Relaxed point defects in CdSO3 (P21/c)

Each is one defect in a periodic cell, named by the atoms that it adds and removes. Nearby atoms may have rearranged, and its site needn't be the most stable one. Unless it was free, the lattice is the bulk crystal's, which may come from another functional.

One interstitial H atom (Cd16HO48S16, charge +1), loosely relaxed in r2SCAN:
81
Lattice="-8.5296 0 -6.8837 0.377 -8.6856 -7.1914 -0.377 -8.6856 7.1914" pbc="T T T"
O -7.932 -7.701 -12.741
Cd -7.289 -6.766 -10.666
O -7.154 -9.93 -9.957
O -8.11 -13.947 -9.135
O -8.141 -5.384 -9.097
O -2.683 -7.804 -8.711
S -2.87 -9.319 -8.596
S -7.278 -9.587 -8.499
O -6.848 -7.933 -8.526
O -4.388 -9.521 -8.394
H -5.875 -7.915 -8.371
O -5.352 -5.614 -7.675
Cd -2.995 -6.121 -7.154
Cd -7.458 -14.817 -7.026
Cd -5.104 -11.24 -6.898
Cd -7.513 -6.017 -6.948
O -2.828 -11.867 -6.477
O -7.298 -11.814 -6.351
O -7.276 -3.29 -6.365
O -3.844 -7.738 -5.684
O -1.026 -9.504 -5.565
S -0.886 -7.979 -5.613
O -8.319 -7.695 -5.587
S -5.333 -8.012 -5.459
O -5.475 -9.537 -5.378
O -2.813 -13.855 -5.114
O -2.821 -5.188 -5.096
O -7.277 -13.804 -5
S -2.99 -12.34 -5.014
S -3.011 -3.672 -5.018
S -7.456 -12.284 -4.892
O -7.271 -5.166 -4.879
S -7.451 -3.645 -4.864
O -4.476 -12.099 -4.764
O -4.506 -3.448 -4.796
O -1.033 -7.57 -4.126
O -5.568 -16.269 -3.951
O -5.519 -7.565 -3.994
Cd -3.174 -15.523 -3.571
Cd -0.997 -10.529 -3.562
Cd -3.199 -6.887 -3.558
Cd -7.651 -6.887 -3.4
Cd -5.294 -1.856 -3.352
Cd -5.379 -10.519 -3.319
O -3.05 -9.799 -2.908
O -3.057 -1.125 -2.856
O -7.495 -9.8 -2.734
O -4.04 -13.941 -2.119
O -4.035 -5.288 -2.098
S -1.057 -13.645 -2.021
S -1.103 -5.033 -2.017
O -1.171 -3.508 -1.963
S -5.537 -13.728 -1.914
O -1.155 -12.108 -1.922
S -5.516 -5.006 -1.865
O -5.733 -12.223 -1.751
O -5.638 -3.473 -1.771
O -3.056 -7.855 -1.495
S -3.208 -9.376 -1.429
O -0.199 -9.494 -1.325
S -7.668 -9.358 -1.262
O -7.501 -7.837 -1.346
O -4.691 -9.648 -1.194
O -1.25 -14.087 -0.556
O -1.295 -5.44 -0.543
O -5.692 -5.442 -0.391
Cd -3.415 -6.175 0.046
Cd -1.133 -11.202 0.139
Cd -1.071 -2.526 0.093
Cd -5.54 -11.203 0.274
O -3.243 -11.919 0.695
O -1.408 -9.499 1.646
S -1.271 -7.972 1.559
O -4.258 -7.731 1.558
O -5.886 -9.535 1.831
S -5.749 -8.008 1.765
O -0.417 -12.058 2.242
O -0.415 -3.398 2.213
O -1.418 -7.541 3.037
Cd -1.279 -10.464 3.708
O -0.633 -9.607 5.84

One interstitial H atom (Cd16HO48S16, charge -1), loosely relaxed in r2SCAN:
81
Lattice="-8.5296 0 -6.8837 0.377 -8.6856 -7.1914 -0.377 -8.6856 7.1914" pbc="T T T"
O -7.887 -7.718 -12.826
Cd -7.288 -6.878 -10.587
O -7.108 -9.795 -9.973
O -8.108 -13.928 -9.144
O -8.086 -5.264 -9.119
S -2.787 -9.391 -8.654
O -2.629 -7.869 -8.706
S -7.279 -9.401 -8.502
O -7.152 -7.868 -8.539
O -4.282 -9.648 -8.443
O -5.341 -5.382 -7.569
Cd -2.987 -6.164 -7.132
Cd -7.425 -14.802 -7.027
Cd -5.171 -11.189 -6.952
Cd -7.433 -6.159 -6.992
O -2.828 -11.918 -6.528
O -7.288 -11.965 -6.374
O -7.335 -3.128 -6.292
O -3.911 -7.808 -5.85
S -0.846 -7.945 -5.693
O -1.02 -9.455 -5.632
S -5.393 -7.994 -5.574
O -5.618 -9.504 -5.467
O -8.274 -7.705 -5.504
O -2.784 -13.818 -5.064
S -3.007 -12.298 -5.038
O -2.908 -5.276 -5.049
S -3.017 -3.761 -4.975
O -7.274 -13.883 -4.941
S -7.43 -12.359 -4.878
O -4.505 -12.096 -4.851
O -7.391 -5.119 -4.95
S -7.522 -3.595 -4.823
O -4.515 -3.444 -4.803
O -0.968 -7.504 -4.214
O -5.512 -7.529 -4.1
O -5.549 -16.258 -3.917
Cd -3.14 -15.511 -3.517
Cd -1.188 -10.375 -3.477
Cd -3.187 -7.3 -3.481
Cd -7.579 -6.824 -3.404
Cd -5.107 -10.357 -3.31
O -3.126 -9.518 -3.259
Cd -5.354 -1.841 -3.34
O -2.985 -1.132 -2.933
O -7.353 -9.806 -2.741
O -4.027 -5.428 -2.151
O -4.028 -13.979 -2.047
S -1.078 -13.714 -2.039
O -1.29 -12.208 -1.972
S -1.051 -5.017 -2.007
S -5.522 -13.677 -1.866
S -5.482 -5.078 -1.9
O -1.209 -3.489 -1.939
O -5.645 -12.159 -1.828
O -5.563 -3.548 -1.807
O -0.231 -9.677 -1.374
O -7.442 -7.823 -1.376
S -7.583 -9.352 -1.29
O -2.944 -7.842 -1.188
O -4.706 -9.64 -1.042
S -3.205 -9.322 -0.847
O -1.227 -14.154 -0.564
O -1.198 -5.425 -0.523
O -5.662 -5.488 -0.416
Cd -1.063 -11.276 0.091
Cd -3.362 -6.041 0.079
Cd -1.072 -2.476 0.095
Cd -5.562 -11.284 0.289
H -3.315 -9.135 0.496
O -3.181 -11.988 0.745
S -1.218 -8.004 1.631
O -4.238 -7.616 1.624
O -1.312 -9.539 1.683
O -5.782 -9.5 1.841
S -5.719 -7.97 1.801
O -0.397 -12.11 2.229
O -0.466 -3.305 2.287
O -1.38 -7.589 3.106
Cd -1.196 -10.515 3.71
O -0.557 -9.613 5.767

One interstitial H atom (Cd16HO48S16, atomic moments summing to 0.7 μB), loosely relaxed in r2SCAN:
81
Lattice="-8.5296 0 -6.8837 0.377 -8.6856 -7.1914 -0.377 -8.6856 7.1914" pbc="T T T"
O -7.91 -7.768 -12.722
Cd -7.3 -6.832 -10.585
O -7.148 -9.972 -9.984
O -8.171 -5.123 -9.189
O -8.103 -13.975 -9.139
O -2.754 -7.797 -8.692
S -2.89 -9.322 -8.6
O -6.842 -7.491 -8.577
S -7.297 -9.91 -8.451
H -5.893 -7.68 -8.503
O -4.385 -9.586 -8.379
O -5.225 -5.318 -7.57
Cd -3.001 -6.098 -7.144
Cd -7.446 -14.859 -6.995
Cd -7.469 -6.067 -7.037
Cd -5.136 -11.299 -6.906
O -2.847 -11.876 -6.472
O -7.295 -11.895 -6.274
O -7.298 -3.215 -6.343
O -3.836 -7.738 -5.697
S -0.868 -8.02 -5.609
O -8.317 -7.733 -5.55
O -1.033 -9.544 -5.534
S -5.326 -8.011 -5.479
O -5.477 -9.536 -5.423
O -2.846 -13.859 -5.115
O -2.844 -5.181 -5.071
S -3.013 -12.342 -5.009
O -7.287 -5.195 -4.972
S -3.03 -3.664 -4.999
O -7.344 -13.883 -4.942
S -7.47 -3.675 -4.876
S -7.487 -12.359 -4.815
O -4.497 -12.093 -4.762
O -4.523 -3.427 -4.784
O -1.041 -7.581 -4.135
O -5.496 -16.247 -3.995
O -5.511 -7.598 -3.998
Cd -3.195 -15.534 -3.568
Cd -3.18 -6.909 -3.562
Cd -0.966 -10.565 -3.517
Cd -7.645 -6.885 -3.428
Cd -5.328 -1.815 -3.351
Cd -5.339 -10.424 -3.341
O -3.038 -9.808 -2.889
O -3.076 -1.078 -2.879
O -7.493 -9.795 -2.754
O -3.99 -13.884 -2.134
O -4.042 -5.357 -2.088
S -1.062 -13.734 -2.02
S -1.123 -4.96 -2.039
S -5.47 -13.607 -1.87
O -1.234 -12.215 -1.93
S -5.518 -5.041 -1.864
O -1.375 -3.446 -1.942
O -5.619 -12.081 -1.801
O -5.606 -3.512 -1.802
O -2.958 -7.853 -1.499
S -3.189 -9.364 -1.41
O -7.498 -7.839 -1.361
O -0.253 -9.722 -1.297
S -7.658 -9.362 -1.281
O -4.681 -9.554 -1.173
O -1.248 -5.402 -0.555
O -1.225 -14.176 -0.545
O -5.705 -5.441 -0.382
Cd -3.352 -6.169 0.031
Cd -1.079 -2.535 0.109
Cd -1.125 -11.279 0.159
Cd -5.537 -11.196 0.267
O -3.24 -11.923 0.711
O -4.222 -7.741 1.485
S -1.268 -8.002 1.57
O -1.425 -9.526 1.663
S -5.71 -7.995 1.727
O -5.865 -9.522 1.804
O -0.437 -3.45 2.223
O -0.45 -12.096 2.277
O -1.442 -7.56 3.045
Cd -1.304 -10.467 3.722
O -0.62 -9.615 5.838
